Relaxed structures from a DFT study of SiHF adsorbed on Ir(111)

They can include metastable forms and reference structures, such as a clean host or a free molecule. Learned potentials proposed many of the starting structures, and made any amorphous part.

A slab (FHIr96Si), relaxed in rev-vdW-DF2 with the first 64 atoms held:
99
Lattice="10.9144 0 0 -5.4572 9.4522 0 0 0 27.5" pbc="T T F"
Ir 1.364 0.788 6
Ir 4.093 0.788 6
Ir 6.822 0.788 6
Ir 9.55 0.788 6
Ir 0 3.151 6
Ir 2.729 3.151 6
Ir 5.457 3.151 6
Ir 8.186 3.151 6
Ir -1.364 5.514 6
Ir 1.364 5.514 6
Ir 4.093 5.514 6
Ir 6.822 5.514 6
Ir -2.729 7.877 6
Ir 0 7.877 6
Ir 2.729 7.877 6
Ir 5.457 7.877 6
Ir 0 0 8.228
Ir 2.729 0 8.228
Ir 5.457 0 8.228
Ir 8.186 0 8.228
Ir -1.364 2.363 8.228
Ir 1.364 2.363 8.228
Ir 4.093 2.363 8.228
Ir 6.822 2.363 8.228
Ir -2.729 4.726 8.228
Ir 0 4.726 8.228
Ir 2.729 4.726 8.228
Ir 5.457 4.726 8.228
Ir -4.093 7.089 8.228
Ir -1.364 7.089 8.228
Ir 1.364 7.089 8.228
Ir 4.093 7.089 8.228
Ir 0 1.575 10.456
Ir 2.729 1.575 10.456
Ir 5.457 1.575 10.456
Ir 8.186 1.575 10.456
Ir -1.364 3.938 10.456
Ir 1.364 3.938 10.456
Ir 4.093 3.938 10.456
Ir 6.822 3.938 10.456
Ir -2.729 6.301 10.456
Ir 0 6.301 10.456
Ir 2.729 6.301 10.456
Ir 5.457 6.301 10.456
Ir -4.093 8.665 10.456
Ir -1.364 8.665 10.456
Ir 1.364 8.665 10.456
Ir 4.093 8.665 10.456
Ir 1.364 0.788 12.684
Ir 4.093 0.788 12.684
Ir 6.822 0.788 12.684
Ir 9.55 0.788 12.684
Ir 0 3.151 12.684
Ir 2.729 3.151 12.684
Ir 5.457 3.151 12.684
Ir 8.186 3.151 12.684
Ir -1.364 5.514 12.684
Ir 1.364 5.514 12.684
Ir 4.093 5.514 12.684
Ir 6.822 5.514 12.684
Ir -2.729 7.877 12.684
Ir 0 7.877 12.684
Ir 2.729 7.877 12.684
Ir 5.457 7.877 12.684
Ir -1.36 2.37 14.904
Ir 1.368 2.364 14.906
Ir 4.098 2.359 14.897
Ir 6.828 2.365 14.904
Ir -2.716 4.735 14.909
Ir 0.001 4.734 14.905
Ir 2.73 4.725 14.898
Ir 5.467 4.726 14.899
Ir -4.089 7.091 14.893
Ir -1.36 7.076 14.921
Ir 1.366 7.087 14.891
Ir 4.097 7.082 14.911
Ir -5.454 9.446 14.903
Ir -2.722 9.44 14.904
Ir 0.002 9.438 14.905
Ir 2.73 9.443 14.901
Ir 0.014 1.562 17.082
Ir 2.743 1.569 17.08
Ir 5.473 1.569 17.083
Ir 8.198 1.562 17.082
Ir -1.35 3.897 17.079
Ir 1.387 3.923 17.087
Ir 4.106 3.929 17.078
Ir 6.825 3.923 17.084
Ir 2.74 6.291 17.083
Ir 5.472 6.288 17.082
Ir -4.089 8.661 17.08
Ir -1.354 8.694 17.09
Ir 1.382 8.658 17.078
Ir 4.103 8.656 17.084
Ir -2.755 6.289 17.178
Ir 0.053 6.283 17.178
Si -1.35 6.343 19.076
H -1.351 7.498 20.026
F -1.351 5.069 20.075

A slab (FHIr96Si), relaxed in rev-vdW-DF2 with the first 64 atoms held:
99
Lattice="10.9144 0 0 -5.4572 9.4522 0 0 0 27.5" pbc="T T F"
Ir 1.364 0.788 6
Ir 4.093 0.788 6
Ir 6.822 0.788 6
Ir 9.55 0.788 6
Ir 0 3.151 6
Ir 2.729 3.151 6
Ir 5.457 3.151 6
Ir 8.186 3.151 6
Ir -1.364 5.514 6
Ir 1.364 5.514 6
Ir 4.093 5.514 6
Ir 6.822 5.514 6
Ir -2.729 7.877 6
Ir 0 7.877 6
Ir 2.729 7.877 6
Ir 5.457 7.877 6
Ir 0 0 8.228
Ir 2.729 0 8.228
Ir 5.457 0 8.228
Ir 8.186 0 8.228
Ir -1.364 2.363 8.228
Ir 1.364 2.363 8.228
Ir 4.093 2.363 8.228
Ir 6.822 2.363 8.228
Ir -2.729 4.726 8.228
Ir 0 4.726 8.228
Ir 2.729 4.726 8.228
Ir 5.457 4.726 8.228
Ir -4.093 7.089 8.228
Ir -1.364 7.089 8.228
Ir 1.364 7.089 8.228
Ir 4.093 7.089 8.228
Ir 0 1.575 10.456
Ir 2.729 1.575 10.456
Ir 5.457 1.575 10.456
Ir 8.186 1.575 10.456
Ir -1.364 3.938 10.456
Ir 1.364 3.938 10.456
Ir 4.093 3.938 10.456
Ir 6.822 3.938 10.456
Ir -2.729 6.301 10.456
Ir 0 6.301 10.456
Ir 2.729 6.301 10.456
Ir 5.457 6.301 10.456
Ir -4.093 8.665 10.456
Ir -1.364 8.665 10.456
Ir 1.364 8.665 10.456
Ir 4.093 8.665 10.456
Ir 1.364 0.788 12.684
Ir 4.093 0.788 12.684
Ir 6.822 0.788 12.684
Ir 9.55 0.788 12.684
Ir 0 3.151 12.684
Ir 2.729 3.151 12.684
Ir 5.457 3.151 12.684
Ir 8.186 3.151 12.684
Ir -1.364 5.514 12.684
Ir 1.364 5.514 12.684
Ir 4.093 5.514 12.684
Ir 6.822 5.514 12.684
Ir -2.729 7.877 12.684
Ir 0 7.877 12.684
Ir 2.729 7.877 12.684
Ir 5.457 7.877 12.684
Ir 5.452 0.003 14.922
Ir 1.374 2.357 14.905
Ir 4.104 2.351 14.905
Ir 6.828 2.355 14.893
Ir 9.549 2.361 14.902
Ir -2.727 4.725 14.91
Ir 0.001 4.728 14.902
Ir 2.735 4.72 14.904
Ir 5.463 4.718 14.899
Ir -4.083 7.089 14.899
Ir -1.355 7.088 14.893
Ir 1.363 7.094 14.903
Ir 4.098 7.086 14.899
Ir -5.449 9.45 14.904
Ir -2.713 9.449 14.905
Ir 2.724 9.451 14.903
Ir 0.006 1.57 17.082
Ir 2.713 1.584 17.082
Ir 8.205 1.572 17.078
Ir -1.355 3.933 17.082
Ir 1.372 3.936 17.082
Ir 4.104 3.945 17.084
Ir 6.829 3.93 17.084
Ir -2.718 6.299 17.084
Ir 0.012 6.287 17.078
Ir 2.74 6.291 17.081
Ir 5.472 6.293 17.079
Ir 1.41 8.638 17.089
Ir -4.093 8.652 17.084
Ir 4.108 8.659 17.081
Ir 5.475 1.6 17.176
Ir -1.377 8.637 17.176
Si 4.796 0.382 19.082
F 0.475 9.179 20.034
H 3.829 0.939 20.075

A slab (FHIr96Si), relaxed in rev-vdW-DF2 with the first 64 atoms held:
99
Lattice="10.9144 0 0 -5.4572 9.4522 0 0 0 27.5" pbc="T T F"
Ir 1.364 0.788 6
Ir 4.093 0.788 6
Ir 6.822 0.788 6
Ir 9.55 0.788 6
Ir 0 3.151 6
Ir 2.729 3.151 6
Ir 5.457 3.151 6
Ir 8.186 3.151 6
Ir -1.364 5.514 6
Ir 1.364 5.514 6
Ir 4.093 5.514 6
Ir 6.822 5.514 6
Ir -2.729 7.877 6
Ir 0 7.877 6
Ir 2.729 7.877 6
Ir 5.457 7.877 6
Ir 0 0 8.228
Ir 2.729 0 8.228
Ir 5.457 0 8.228
Ir 8.186 0 8.228
Ir -1.364 2.363 8.228
Ir 1.364 2.363 8.228
Ir 4.093 2.363 8.228
Ir 6.822 2.363 8.228
Ir -2.729 4.726 8.228
Ir 0 4.726 8.228
Ir 2.729 4.726 8.228
Ir 5.457 4.726 8.228
Ir -4.093 7.089 8.228
Ir -1.364 7.089 8.228
Ir 1.364 7.089 8.228
Ir 4.093 7.089 8.228
Ir 0 1.575 10.456
Ir 2.729 1.575 10.456
Ir 5.457 1.575 10.456
Ir 8.186 1.575 10.456
Ir -1.364 3.938 10.456
Ir 1.364 3.938 10.456
Ir 4.093 3.938 10.456
Ir 6.822 3.938 10.456
Ir -2.729 6.301 10.456
Ir 0 6.301 10.456
Ir 2.729 6.301 10.456
Ir 5.457 6.301 10.456
Ir -4.093 8.665 10.456
Ir -1.364 8.665 10.456
Ir 1.364 8.665 10.456
Ir 4.093 8.665 10.456
Ir 1.364 0.788 12.684
Ir 4.093 0.788 12.684
Ir 6.822 0.788 12.684
Ir 9.55 0.788 12.684
Ir 0 3.151 12.684
Ir 2.729 3.151 12.684
Ir 5.457 3.151 12.684
Ir 8.186 3.151 12.684
Ir -1.364 5.514 12.684
Ir 1.364 5.514 12.684
Ir 4.093 5.514 12.684
Ir 6.822 5.514 12.684
Ir -2.729 7.877 12.684
Ir 0 7.877 12.684
Ir 2.729 7.877 12.684
Ir 5.457 7.877 12.684
Ir 0.001 -0.001 14.898
Ir 5.47 0.006 14.905
Ir 8.19 -0.001 14.888
Ir 1.365 2.36 14.905
Ir 4.107 2.363 14.905
Ir 6.836 2.367 14.923
Ir 9.543 2.358 14.905
Ir -0.003 4.719 14.9
Ir 2.736 4.726 14.904
Ir 5.457 4.723 14.891
Ir 8.184 4.711 14.909
Ir -4.088 7.081 14.899
Ir -1.362 7.082 14.903
Ir 1.373 7.092 14.902
Ir 4.1 7.089 14.912
Ir -2.724 9.45 14.896
Ir 0.025 1.563 17.087
Ir 2.74 1.567 17.08
Ir 5.436 1.552 17.087
Ir -1.325 3.946 17.082
Ir 1.38 3.933 17.081
Ir 4.099 3.937 17.079
Ir -2.714 6.308 17.084
Ir 0.018 6.296 17.082
Ir 2.741 6.297 17.084
Ir 5.476 6.294 17.082
Ir -4.079 8.658 17.079
Ir -1.351 8.654 17.082
Ir 1.38 8.653 17.078
Ir 4.106 8.661 17.083
Ir 8.227 1.542 17.181
Ir 6.823 3.965 17.182
Si 7.529 2.753 19.082
F 6.405 2.107 20.052
H 8.512 3.318 20.055
